Relaxed surfaces of Ti3GeN2 (P63/mmc)

Miller indices refer to the conventional cell with roughly a = 3.0 Å, c = 18.0 Å. A slab's termination, or an adsorbate's site, needn't be the most stable one. Unless it was free, the lattice is the bulk crystal's, which may come from another functional.

A (10-12) slab (10 Ge, 20 N and 30 Ti atoms), relaxed in r2SCAN:
60
Lattice="2.997 0 0 0 18.6319 0 0 0 29.3316" pbc="T T F"
Ti 1.498 5.955 7.549
Ge 1.498 3.486 7.982
N 0 6.879 8.459
Ti 0 1.327 8.899
N 1.498 0.004 9.194
Ti 1.498 7.662 9.735
Ti 0 5.192 9.848
Ti 0 17.305 9.845
N 1.498 15.813 10.163
Ge 1.498 12.22 10.703
Ti 0 14.543 10.685
N 0 8.732 10.764
Ge 0 2.861 10.935
N 1.498 6.124 11.01
Ti 1.498 0.646 11.286
Ti 1.498 9.633 11.78
N 0 17.917 11.768
Ti 0 7.088 12.196
Ti 1.498 16.512 12.253
Ti 1.498 4.584 12.367
N 0 15.076 12.633
Ti 1.498 13.699 13.144
Ge 0 11.463 13.191
N 1.498 8.1 13.264
Ge 1.498 2.138 13.512
N 0 5.438 13.545
Ti 0 18.553 13.741
N 1.498 17.183 14.239
Ti 0 8.964 14.426
Ti 1.498 6.423 14.666
Ti 0 15.739 14.666
Ti 0 3.883 14.906
N 1.498 14.296 15.093
Ti 0 12.925 15.59
N 0 7.409 15.787
Ge 1.498 10.709 15.819
Ge 0 1.384 16.141
N 1.498 4.747 16.068
Ti 1.498 17.78 16.188
N 0 16.403 16.698
Ti 1.498 8.263 16.964
Ti 0 5.759 17.135
Ti 1.498 14.967 17.078
Ti 1.498 3.214 17.552
N 0 13.562 17.563
Ti 1.498 12.201 18.045
N 1.498 6.723 18.321
Ge 0 9.986 18.397
Ge 1.498 0.627 18.628
N 0 4.115 18.568
Ti 0 16.936 18.647
N 1.498 15.666 19.169
Ti 0 7.655 19.484
Ti 0 14.174 19.486
Ti 1.498 5.185 19.597
N 1.498 12.843 20.137
Ti 0 11.52 20.432
N 0 5.968 20.872
Ge 1.498 9.361 21.349
Ti 1.498 6.892 21.783

A (10-10) slab (8 Ge, 16 N and 24 Ti atoms), relaxed in r2SCAN with the first 24 atoms held:
48
Lattice="2.997 0 0 0 17.8942 0 0 0 27.6774" pbc="T T F"
N 1.498 1.225 11.676
N 1.498 7.722 11.676
Ti 1.498 11.347 11.676
Ti 1.498 15.494 11.676
Ti 0 0 12.541
Ge 0 4.474 12.541
Ti 0 8.947 12.541
Ge 0 13.421 12.541
Ti 1.498 2.4 13.406
Ti 1.498 6.547 13.406
N 1.498 10.172 13.406
N 1.498 16.669 13.406
N 0 1.225 14.271
N 0 7.722 14.271
Ti 0 11.347 14.271
Ti 0 15.494 14.271
Ti 1.498 0 15.136
Ge 1.498 4.474 15.136
Ti 1.498 8.947 15.136
Ge 1.498 13.421 15.136
Ti 0 2.4 16.002
Ti 0 6.547 16.002
N 0 10.172 16.002
N 0 16.669 16.002
Ge 0 4.474 7.422
Ti 1.498 2.389 8.391
Ti 1.498 6.558 8.391
N 0 1.172 9.04
N 0 7.776 9.04
Ti 1.498 0.053 10.046
Ge 1.498 4.474 9.957
Ti 1.498 8.894 10.046
Ti 0 2.398 10.839
Ti 0 6.549 10.839
N 0 10.229 10.785
N 0 16.612 10.785
Ti 1.498 11.345 16.838
Ti 1.498 15.496 16.838
N 1.498 1.282 16.892
N 1.498 7.665 16.892
Ti 0 9 17.631
Ti 0 17.841 17.631
Ge 0 13.421 17.721
N 1.498 10.119 18.638
N 1.498 16.723 18.638
Ti 0 11.336 19.286
Ti 0 15.505 19.286
Ge 1.498 13.421 20.255

A (10-16) slab (12 Ge, 24 N and 36 Ti atoms), relaxed in r2SCAN:
72
Lattice="2.997 0 0 0 23.7216 0 0 0 26.5596" pbc="T T F"
Ge 0 10.149 7.258
Ti 0 7.262 7.455
N 0 5.412 7.985
Ti 1.498 12.354 8.183
N 0 13.733 8.2
Ti 1.498 15.245 8.514
N 0 16.751 8.455
Ti 0 3.402 8.643
Ti 1.498 18.086 8.734
N 0 1.38 8.972
Ge 0 20.535 8.963
Ti 1.498 5.722 9.293
Ge 1.498 8.473 9.297
Ti 0 23.185 9.458
N 1.498 3.736 9.917
Ti 0 10.558 10.074
N 1.498 12.031 10.182
Ti 1.498 1.686 10.383
Ti 0 13.505 10.391
N 1.498 15.01 10.505
Ti 0 16.475 10.619
N 1.498 23.321 10.797
Ge 1.498 18.685 11.214
Ti 0 4.017 11.339
Ge 0 6.746 11.318
Ti 1.498 21.297 11.322
N 0 2.025 11.877
Ti 1.498 8.854 12.031
N 0 10.302 12.138
Ti 1.498 11.789 12.29
Ti 0 23.672 12.311
N 0 13.29 12.478
Ti 1.498 14.753 12.558
N 0 21.61 12.745
Ge 0 16.897 13.219
Ti 1.498 2.292 13.304
Ge 1.498 4.988 13.34
Ti 0 19.592 13.255
N 1.498 0.275 13.815
Ti 0 7.132 14.002
N 1.498 8.595 14.082
Ti 1.498 21.934 14.249
Ti 0 10.096 14.27
N 1.498 11.583 14.421
Ti 0 13.03 14.528
N 1.498 19.86 14.683
Ti 0 0.587 15.237
Ge 1.498 15.139 15.241
Ti 1.498 17.868 15.221
Ge 0 3.2 15.346
N 0 22.286 15.762
Ti 1.498 5.41 15.94
N 0 6.875 16.055
Ti 1.498 8.38 16.169
Ti 0 20.199 16.177
N 0 9.854 16.378
Ti 1.498 11.327 16.486
N 0 18.148 16.643
Ti 1.498 22.421 17.102
Ge 0 13.412 17.263
Ti 0 16.163 17.266
Ge 1.498 1.35 17.596
N 1.498 20.505 17.587
Ti 0 3.799 17.825
Ti 1.498 18.483 17.917
Ti 0 6.64 18.046
N 1.498 5.134 18.105
N 1.498 8.152 18.359
Ti 0 9.53 18.377
N 1.498 16.473 18.575
Ti 1.498 14.623 19.105
Ge 1.498 11.736 19.302

A (10-18) slab (14 Ge, 28 N and 42 Ti atoms), relaxed in r2SCAN:
84
Lattice="2.997 0 0 0 27.4105 0 0 0 26.2428" pbc="T T F"
Ti 0 8.948 7.506
N 1.498 10.272 7.637
Ti 0 1.978 7.668
Ge 0 4.856 7.815
N 0 0.074 7.943
Ge 0 18.801 7.875
Ti 0 11.726 8.17
N 1.498 13.21 8.306
Ti 0 25.43 8.342
N 0 23.386 8.4
Ti 0 21.446 8.623
Ti 0 14.489 8.76
Ti 1.498 6.811 9.014
Ti 1.498 0.219 9.284
Ge 1.498 16.821 9.267
N 0 8.262 9.353
Ge 1.498 2.939 9.653
N 1.498 25.59 9.65
Ti 1.498 9.716 9.794
Ti 1.498 23.511 9.856
N 1.498 21.406 9.981
N 0 11.193 10.118
Ti 1.498 19.348 10.187
Ti 1.498 12.612 10.409
Ti 0 4.863 10.732
N 1.498 6.282 11.027
Ti 0 25.668 11.099
Ge 0 14.713 11.287
Ge 0 0.965 11.425
Ti 0 7.721 11.393
N 0 23.629 11.372
Ti 0 21.516 11.515
N 0 19.388 11.612
Ti 0 17.29 11.736
N 1.498 9.184 11.808
Ti 0 10.627 12.094
Ti 1.498 2.925 12.445
N 0 4.334 12.756
Ti 1.498 23.669 12.817
Ge 1.498 12.631 13.043
N 1.498 21.604 13.038
Ti 1.498 5.783 13.121
Ti 1.498 19.489 13.121
N 1.498 17.374 13.205
Ge 1.498 26.346 13.2
Ti 1.498 15.308 13.426
N 0 7.233 13.487
Ti 1.498 8.642 13.798
Ti 0 0.939 14.149
N 1.498 2.382 14.435
Ti 0 21.687 14.507
N 0 19.59 14.63
Ti 0 17.461 14.728
Ti 0 3.846 14.849
Ge 0 10.602 14.818
N 0 15.348 14.871
Ge 0 24.264 14.956
Ti 0 13.309 15.143
N 1.498 5.285 15.216
Ti 0 6.704 15.511
Ti 1.498 26.365 15.833
N 0 0.374 16.125
Ti 1.498 19.63 16.056
N 1.498 17.572 16.262
Ti 1.498 1.851 16.449
Ti 1.498 15.466 16.386
Ge 1.498 8.628 16.59
N 1.498 13.388 16.592
N 0 3.305 16.89
Ti 1.498 11.348 16.959
Ge 1.498 22.156 16.976
Ti 1.498 4.755 17.229
Ti 0 24.488 17.482
Ti 0 17.531 17.619
N 0 15.592 17.843
Ti 0 13.547 17.901
N 1.498 25.767 17.936
Ti 0 27.252 18.073
N 0 11.492 18.3
Ge 0 6.711 18.428
Ge 0 20.176 18.367
N 1.498 1.295 18.606
Ti 0 9.589 18.575
Ti 0 2.618 18.736

A (10-11) slab (8 Ge, 16 N and 24 Ti atoms), relaxed in r2SCAN with the first 22 atoms held:
48
Lattice="2.997 0 0 1.4985 18.0814 0 0 0 27.6734" pbc="T T F"
N 2.997 9.57 11.593
Ti 1.498 17.336 11.845
N 1.498 7.021 12.097
Ge 2.997 3.682 12.487
N 2.997 16 12.525
Ti 1.498 10.608 12.618
Ti 1.498 1.506 13.046
Ti 2.997 8.109 13.129
Ti 1.498 14.713 13.213
Ti 1.498 5.61 13.641
N 2.997 0.219 13.733
Ge 2.997 12.537 13.771
N 1.498 9.197 14.161
Ti 2.997 16.964 14.414
N 2.997 6.649 14.666
Ge 1.498 3.31 15.056
N 1.498 15.627 15.094
Ti 2.997 10.236 15.186
Ti 2.997 1.133 15.614
Ti 1.498 7.737 15.698
Ti 2.997 14.34 15.782
Ti 2.997 5.238 16.21
Ge 2.997 4.431 7.413
Ti 1.498 2.232 8.072
N 2.997 0.942 8.537
Ti 1.498 6.346 8.681
Ti 2.997 17.784 9.369
N 2.997 7.449 9.497
Ge 1.498 4.056 9.923
N 1.498 16.364 9.914
Ti 2.997 1.883 10.506
Ti 1.498 8.417 10.658
Ti 2.997 15.177 10.653
Ti 2.997 5.974 11.099
Ge 1.498 12.914 11.061
N 1.498 0.586 11.167
N 2.997 17.981 16.336
Ge 1.498 12.147 16.412
N 2.997 8.835 16.71
Ti 1.498 16.549 16.881
N 1.498 6.204 17.237
Ti 1.498 9.906 17.737
N 2.997 15.299 17.732
Ti 2.997 7.426 18.143
Ti 1.498 14.011 18.192
N 1.498 8.385 19.304
Ge 2.997 11.883 19.324
Ti 2.997 9.455 20.068

A (20-21) slab (16 Ge, 32 N and 48 Ti atoms), relaxed in r2SCAN with the first 50 atoms held:
96
Lattice="2.997 0 0 1.4985 35.8823 0 0 0 28.572" pbc="T T F"
Ti 1.498 26.583 11.557
N 2.997 16.375 11.684
N 1.498 7.389 11.899
Ti 2.997 19.99 11.946
Ge 1.498 31.045 11.88
Ti 1.498 11.004 12.162
Ti 2.997 24.127 12.246
Ti 1.498 35.507 12.204
Ge 2.997 4.086 12.527
Ti 1.498 15.141 12.462
N 2.997 27.742 12.508
N 1.498 18.756 12.724
Ti 2.997 8.548 12.851
N 2.997 34.223 12.978
Ti 1.498 1.955 13.24
Ge 2.997 13.01 13.175
N 1.498 25.236 13.194
Ti 1.498 6.092 13.54
Ti 2.997 17.472 13.498
Ti 1.498 28.851 13.456
N 1.498 9.707 13.802
Ge 2.997 21.934 13.822
Ti 1.498 32.988 13.756
N 2.997 0.721 14.018
Ti 2.997 26.395 14.145
N 1.498 16.188 14.272
N 2.997 7.201 14.488
Ti 1.498 19.803 14.535
Ge 2.997 30.857 14.469
Ti 2.997 10.816 14.75
Ti 1.498 23.939 14.835
Ti 2.997 35.319 14.792
Ge 1.498 3.899 15.116
Ti 2.997 14.953 15.05
N 1.498 27.555 15.097
N 2.997 18.568 15.312
Ti 1.498 8.36 15.44
N 1.498 34.035 15.567
Ti 2.997 1.768 15.829
Ge 1.498 12.822 15.763
N 2.997 25.049 15.782
Ti 2.997 28.664 16.045
Ti 2.997 5.904 16.129
Ti 1.498 17.284 16.087
Ti 2.997 32.801 16.345
N 2.997 9.52 16.391
Ge 1.498 21.746 16.41
N 1.498 0.533 16.607
Ti 1.498 26.208 16.734
N 2.997 16 16.861
Ge 2.997 4.469 7.421
Ti 1.498 2.318 8.234
Ti 1.498 6.473 8.538
Ge 2.997 22.307 8.691
N 2.997 1.06 8.789
N 2.997 7.638 9.275
Ti 1.498 20.157 9.508
Ti 2.997 35.764 9.705
Ti 1.498 24.326 9.805
Ge 1.498 4.278 9.948
N 2.997 18.899 10.073
Ti 1.498 8.678 10.359
N 1.498 34.378 10.352
N 2.997 25.505 10.515
Ti 2.997 2.145 10.679
Ti 2.997 6.282 10.979
Ti 1.498 17.725 11.012
N 2.997 9.955 11.193
Ge 1.498 22.126 11.219
Ti 2.997 33.26 11.185
N 1.498 0.9 11.431
N 1.498 6.953 17.098
Ti 2.997 19.548 17.104
Ge 1.498 30.661 17.127
Ti 1.498 10.626 17.311
Ti 1.498 35.061 17.283
Ti 2.997 23.825 17.413
Ti 1.498 14.762 17.611
N 2.997 27.39 17.668
Ti 2.997 8.231 17.931
N 1.498 18.408 17.935
N 2.997 33.885 18.226
Ge 2.997 12.629 18.343
N 1.498 24.822 18.386
Ti 2.997 17.028 18.58
Ti 1.498 28.535 18.62
Ti 1.498 32.634 18.779
N 1.498 9.271 19.016
Ti 2.997 26.104 19.206
N 1.498 15.846 19.502
Ti 2.997 10.437 19.753
Ti 2.997 14.586 20.058
Ge 2.997 30.614 20.068
N 1.498 27.132 20.296
Ge 1.498 12.44 20.874
Ti 2.997 28.252 20.986

A (20-23) slab (18 Ge, 36 N and 54 Ti atoms), relaxed in r2SCAN with the first 58 atoms held:
108
Lattice="2.997 0 0 1.4985 36.6256 0 0 0 29.2646" pbc="T T F"
Ti 1.498 19.646 11.559
Ge 1.498 12.562 11.788
Ti 1.498 28.756 11.77
N 2.997 9.204 11.943
Ti 2.997 26.228 12.105
N 2.997 34.141 12.056
N 2.997 18.314 12.154
N 1.498 6.626 12.268
Ge 2.997 3.268 12.422
Ti 1.498 23.699 12.44
Ti 1.498 16.933 12.739
Ti 1.498 32.809 12.652
Ti 1.498 1.057 12.827
Ti 1.498 10.168 13.038
Ge 2.997 30.599 13.056
N 1.498 27.241 13.211
N 2.997 15.552 13.324
Ti 2.997 7.639 13.373
N 1.498 36.351 13.422
N 2.997 24.663 13.536
Ti 1.498 5.11 13.709
Ge 1.498 21.305 13.69
Ti 1.498 14.221 13.92
Ti 2.997 34.97 14.007
Ti 2.997 19.094 14.095
Ge 2.997 12.01 14.324
Ti 2.997 28.205 14.306
N 1.498 8.652 14.479
Ti 1.498 25.676 14.641
N 1.498 33.589 14.592
N 1.498 17.762 14.69
N 2.997 6.074 14.804
Ge 1.498 2.716 14.958
Ti 2.997 23.147 14.977
Ti 2.997 32.258 15.188
Ti 2.997 16.382 15.275
Ti 2.997 0.506 15.363
Ti 2.997 9.616 15.574
Ge 1.498 30.047 15.592
N 2.997 26.689 15.747
Ti 1.498 7.087 15.909
N 1.498 15.001 15.86
N 2.997 35.799 15.959
N 1.498 24.111 16.072
Ti 2.997 4.558 16.245
Ge 2.997 20.753 16.227
Ti 2.997 13.669 16.456
Ti 1.498 34.418 16.544
Ti 1.498 18.542 16.631
Ti 1.498 27.653 16.842
Ge 1.498 11.458 16.861
N 2.997 8.1 17.015
N 2.997 33.038 17.128
N 2.997 17.211 17.227
Ti 2.997 25.124 17.178
N 1.498 5.522 17.34
Ge 2.997 2.164 17.495
Ti 1.498 22.595 17.513
Ge 2.997 4.367 7.412
Ti 1.498 24.832 7.623
Ti 1.498 2.126 7.921
Ge 1.498 22.359 8.198
N 2.997 0.811 8.304
N 2.997 25.834 8.464
Ti 1.498 6.196 8.811
Ti 2.997 36.148 9.055
Ti 2.997 20.158 9.176
N 1.498 18.842 9.542
N 1.498 34.692 9.494
N 2.997 7.236 9.703
Ti 1.498 26.715 9.693
Ge 1.498 3.823 9.881
Ti 2.997 24.203 9.922
Ti 2.997 33.463 10.132
Ti 2.997 1.618 10.336
Ti 2.997 17.548 10.295
Ge 1.498 31.173 10.374
N 1.498 16.079 10.747
N 2.997 27.811 10.707
N 1.498 0.275 10.906
Ti 1.498 8.117 10.929
N 1.498 25.204 11.013
Ge 2.997 21.878 11.092
Ti 2.997 5.645 11.196
Ti 2.997 14.854 11.412
Ti 1.498 35.522 11.519
Ti 1.498 15.771 17.705
Ti 1.498 31.695 17.697
Ti 2.997 36.489 17.877
Ti 1.498 9.134 18.092
Ge 2.997 29.465 18.197
Ti 2.997 6.612 18.336
N 1.498 26.143 18.268
N 2.997 14.469 18.468
N 1.498 35.269 18.536
N 2.997 23.486 18.604
Ti 1.498 13.148 18.827
Ti 2.997 33.79 18.987
Ti 2.997 27.136 19.358
N 1.498 7.506 19.56
Ti 1.498 24.636 19.596
N 1.498 32.492 19.73
Ge 2.997 10.969 19.809
Ti 2.997 31.18 20.101
Ti 2.997 8.505 20.4
N 2.997 25.512 20.822
Ge 1.498 28.99 21.094
Ti 1.498 26.518 21.663

A (10-14) slab (10 Ge, 20 N and 30 Ti atoms), relaxed in r2SCAN:
60
Lattice="2.997 0 0 0 20.6878 0 0 0 25.4438" pbc="T T F"
N 1.498 8.283 7.44
Ge 0 1.362 7.894
Ti 0 3.948 7.859
Ge 0 11.75 8.037
N 0 18.336 8.111
Ti 1.498 6.523 8.233
Ti 1.498 19.697 8.155
Ti 0 8.991 8.339
N 0 15.356 8.375
Ti 1.498 16.883 8.421
Ti 1.498 13.991 8.573
N 1.498 4.462 9.068
N 0 7.106 9.523
Ti 1.498 2.581 10.058
Ge 1.498 10.369 10.315
Ti 0 18.457 10.292
Ti 0 5.112 10.437
N 1.498 17.008 10.428
Ge 1.498 0.028 10.495
N 1.498 14.029 10.588
Ti 0 15.522 10.567
Ti 0 12.563 10.762
Ti 1.498 7.643 10.857
N 0 3.187 11.359
N 1.498 5.773 11.805
Ti 0 1.324 12.322
Ti 1.498 17.142 12.489
Ti 1.498 3.831 12.722
Ge 0 8.983 12.65
Ti 1.498 14.175 12.722
N 0 15.687 12.653
N 0 12.664 12.791
Ge 0 19.368 12.794
Ti 1.498 11.209 12.955
Ti 0 6.339 13.121
N 1.498 1.89 13.639
N 0 4.475 14.085
Ti 1.498 0.02 14.587
Ti 0 15.787 14.682
Ge 1.498 7.635 14.949
Ti 0 12.829 14.877
N 1.498 14.322 14.856
Ti 0 2.551 15.007
N 1.498 11.342 15.016
Ge 1.498 17.982 15.129
Ti 0 9.893 15.152
Ti 1.498 5.082 15.386
N 0 0.556 15.921
N 1.498 3.201 16.376
Ti 1.498 14.359 16.871
Ti 1.498 11.468 17.023
N 0 12.995 17.069
Ti 0 19.36 17.104
Ti 1.498 1.14 17.211
Ti 1.498 8.654 17.289
N 0 10.014 17.333
Ge 0 16.601 17.407
Ge 0 6.3 17.55
Ti 0 3.714 17.585
N 1.498 20.067 18.003

A (0001) slab (2 Ge, 4 N and 6 Ti atoms), relaxed in r2SCAN with the first 5 atoms held:
12
Lattice="2.997 0 0 -1.4985 2.5955 0 0 0 30.5204" pbc="T T F"
Ti 0 0 11.824
N 0 1.73 13.048
Ti 1.498 0.865 14.223
Ge 0 0 16.297
Ti 1.498 0.865 18.371
Ge 0 0 7.199
Ti 0 1.73 9.451
N 1.498 0.865 10.586
N 0 1.73 19.522
Ti 0 0 20.765
N 1.498 0.865 22.013
Ti 0 1.73 23.1

A (10-17) slab (12 Ge, 24 N and 36 Ti atoms), relaxed in r2SCAN with the first 27 atoms held:
72
Lattice="2.997 0 0 1.4985 25.5008 0 0 0 25.554" pbc="T T F"
N 2.997 20.441 10.919
Ti 2.997 5.941 10.993
Ge 2.997 15.696 11.033
N 1.498 7.382 11.222
Ti 2.997 18.384 11.296
Ti 2.997 8.858 11.488
Ti 1.498 24.833 11.68
N 1.498 10.334 11.754
Ge 2.997 2.021 11.943
Ti 2.997 11.775 11.984
N 1.498 22.776 12.057
Ti 1.498 20.684 12.399
N 1.498 18.592 12.74
Ti 1.498 4.092 12.814
Ge 1.498 13.846 12.854
N 2.997 5.533 13.044
Ti 1.498 16.535 13.117
Ti 1.498 7.009 13.309
Ti 2.997 22.984 13.501
N 2.997 8.485 13.575
Ge 1.498 0.172 13.765
Ti 1.498 9.926 13.805
N 2.997 20.927 13.879
Ti 2.997 18.835 14.22
Ti 2.997 2.243 14.635
N 2.997 16.742 14.561
Ge 2.997 11.997 14.675
Ge 2.997 19.557 7.284
Ti 2.997 9.778 7.5
N 1.498 11.109 7.552
Ti 2.997 22.141 7.773
Ti 2.997 12.6 7.998
Ti 2.997 2.912 8.124
Ge 2.997 5.767 8.093
N 1.498 14.079 8.069
N 2.997 1.031 8.507
Ti 2.997 15.371 8.485
Ti 1.498 24.532 8.824
Ge 1.498 17.675 8.916
N 1.498 22.333 9.065
Ti 1.498 7.77 9.163
N 2.997 9.234 9.396
Ti 1.498 20.258 9.522
Ti 1.498 10.702 9.732
Ti 1.498 1.209 9.845
N 2.997 12.187 9.971
Ge 1.498 3.937 10.054
Ti 1.498 13.61 10.203
N 2.997 24.665 10.232
Ti 2.997 22.566 10.564
N 1.498 3.675 14.836
Ti 2.997 14.706 14.93
Ti 2.997 5.163 15.069
Ti 1.498 21.093 15.305
N 1.498 6.629 15.399
Ti 2.997 8.091 15.633
N 1.498 19.08 15.734
Ge 1.498 23.68 15.924
Ti 1.498 16.992 16.025
Ti 1.498 0.488 16.334
N 1.498 14.866 16.356
Ge 1.498 10.058 16.671
N 2.997 1.79 16.752
Ti 1.498 3.269 16.815
Ti 1.498 12.792 17.072
Ti 2.997 19.153 17.083
N 2.997 4.768 17.251
Ti 1.498 6.095 17.3
N 2.997 17.23 17.457
Ge 2.997 21.889 17.536
Ti 2.997 15.191 17.633
N 2.997 13.281 18.116

A (1 0 -1 11) slab (16 Ge, 32 N and 48 Ti atoms), relaxed in r2SCAN with the first 39 atoms held:
96
Lattice="2.997 0 0 1.4985 33.6945 0 0 0 25.4631" pbc="T T F"
Ti 1.498 7.142 10.6
N 1.498 9.233 10.677
N 2.997 30.68 10.685
Ti 1.498 11.349 10.796
N 1.498 13.466 10.915
N 1.498 25.713 10.907
Ti 1.498 15.556 10.991
Ge 2.997 2.376 11.141
Ti 1.498 32.037 11.221
Ti 2.997 27.097 11.485
Ti 1.498 22.157 11.749
Ge 1.498 18.123 11.83
Ti 2.997 4.943 11.979
N 2.997 7.033 12.055
N 1.498 28.48 12.064
Ti 2.997 9.15 12.174
N 2.997 11.267 12.293
N 2.997 23.514 12.285
Ti 2.997 13.357 12.37
Ge 1.498 0.177 12.519
Ti 2.997 29.837 12.6
Ti 1.498 24.898 12.864
Ti 2.997 19.958 13.127
Ge 2.997 15.924 13.208
Ti 1.498 2.744 13.357
N 1.498 4.834 13.434
N 2.997 26.281 13.442
Ti 1.498 6.951 13.553
N 1.498 9.067 13.672
Ti 1.498 11.157 13.748
N 1.498 21.315 13.663
Ge 1.498 31.672 13.897
Ti 1.498 27.638 13.978
Ti 2.997 22.698 14.242
Ti 1.498 17.759 14.506
Ge 1.498 13.725 14.587
Ti 2.997 0.545 14.736
N 2.997 2.635 14.812
N 1.498 24.082 14.82
Ti 2.997 0.154 7.593
Ge 2.997 24.73 7.65
Ti 2.997 28.778 7.768
N 1.498 1.501 7.904
Ti 1.498 11.745 7.921
N 1.498 13.668 7.994
N 1.498 30.067 8.111
Ge 2.997 6.855 8.244
N 1.498 17.821 8.208
Ti 1.498 15.746 8.252
Ti 1.498 19.739 8.294
Ti 2.997 2.683 8.607
Ge 1.498 22.545 8.803
Ti 2.997 31.435 8.757
Ti 1.498 26.533 9.012
Ti 2.997 9.368 9.248
N 2.997 11.456 9.252
N 1.498 32.851 9.319
Ti 2.997 13.571 9.434
Ge 1.498 4.799 9.467
N 2.997 27.91 9.535
N 2.997 15.673 9.56
Ti 2.997 17.756 9.584
Ti 1.498 0.498 9.871
Ti 1.498 29.28 10.165
Ge 2.997 20.388 10.393
Ti 2.997 24.338 10.39
Ti 2.997 4.735 14.967
N 2.997 19.106 15.015
N 2.997 6.828 15.095
Ti 2.997 8.883 15.08
Ti 2.997 25.45 15.336
Ge 2.997 29.404 15.329
Ti 1.498 20.505 15.562
Ti 2.997 15.642 16.067
Ti 2.997 32.028 16.143
N 1.498 0.414 16.165
N 2.997 21.877 16.188
Ti 1.498 2.51 16.298
Ge 2.997 11.166 16.284
N 1.498 4.614 16.493
Ti 1.498 6.7 16.507
N 1.498 16.962 16.481
Ti 1.498 23.25 16.715
Ti 2.997 18.352 16.879
Ge 1.498 27.238 16.924
Ti 1.498 13.304 17.097
Ti 1.498 30.04 17.43
Ti 2.997 0.336 17.476
Ge 1.498 9.18 17.472
N 2.997 14.339 17.523
N 1.498 31.957 17.517
N 1.498 19.708 17.622
N 2.997 2.405 17.741
Ti 2.997 4.324 17.828
Ti 2.997 20.987 17.949
Ge 2.997 25.061 18.077

A (1 0 -1 10) slab (14 Ge, 28 N and 42 Ti atoms), relaxed in r2SCAN with the first 28 atoms held:
84
Lattice="2.997 0 0 0 31.5254 0 0 0 24.5592" pbc="T T F"
Ti 0 11.644 10.802
N 0 17.975 10.84
Ge 0 7.618 11.059
Ge 1.498 23.38 11.059
N 1.498 13.023 11.279
Ti 1.498 19.354 11.316
N 1.498 0.788 11.822
Ti 1.498 2.879 11.807
Ti 0 14.431 11.796
Ti 1.498 25.982 11.785
N 1.498 28.073 11.77
Ti 1.498 30.193 11.796
Ti 1.498 9.507 12.276
N 1.498 15.838 12.313
Ge 1.498 5.481 12.533
Ge 0 21.244 12.533
N 0 10.886 12.752
Ti 0 17.217 12.79
N 0 25.937 13.243
Ti 0 0.742 13.281
Ti 1.498 12.294 13.269
Ti 0 23.845 13.258
Ti 0 28.056 13.269
N 0 30.176 13.296
Ti 0 7.37 13.749
N 0 13.701 13.787
Ge 0 3.344 14.006
Ge 1.498 19.107 14.006
Ti 0 1.125 7.428
N 0 3.044 7.435
Ti 0 9.112 7.434
N 0 7.191 7.471
Ti 0 5.112 7.606
Ti 1.498 21.022 7.613
Ge 0 11.951 7.901
N 0 22.384 7.873
Ti 0 15.936 8.011
Ge 1.498 27.757 7.992
N 1.498 17.244 8.295
Ti 1.498 23.602 8.526
N 1.498 0.878 8.769
Ti 1.498 7.176 8.833
Ti 1.498 30.31 8.839
Ti 1.498 3 8.884
N 1.498 5.1 8.919
Ti 0 18.646 8.875
Ti 1.498 13.724 9.316
Ge 0 25.769 9.283
N 1.498 20.089 9.373
Ge 1.498 9.833 9.519
N 0 15.143 9.805
Ti 0 21.457 9.872
N 0 30.244 10.246
Ti 0 0.83 10.3
N 0 2.965 10.391
Ti 0 5.027 10.364
Ti 1.498 16.547 10.384
Ti 0 28.177 10.352
N 1.498 8.742 14.197
Ti 1.498 15.087 14.239
Ti 0 10.165 14.68
N 1.498 23.781 14.703
Ti 1.498 25.864 14.732
Ti 1.498 30.036 14.713
Ti 1.498 21.714 14.779
N 1.498 27.978 14.802
N 1.498 11.561 15.249
Ti 1.498 5.322 15.403
Ti 0 12.962 15.723
Ge 0 16.948 15.74
N 0 6.66 15.759
Ge 1.498 0.822 15.855
Ti 0 23.777 16.021
Ti 1.498 8.067 16.092
Ti 0 19.763 16.107
N 0 21.687 16.144
Ti 0 27.803 16.142
N 0 25.845 16.187
Ti 0 3.019 16.527
N 0 9.46 16.773
N 1.498 4.071 16.907
Ti 1.498 10.752 17.044
Ge 1.498 14.831 17.001
Ge 0 30.352 17.087
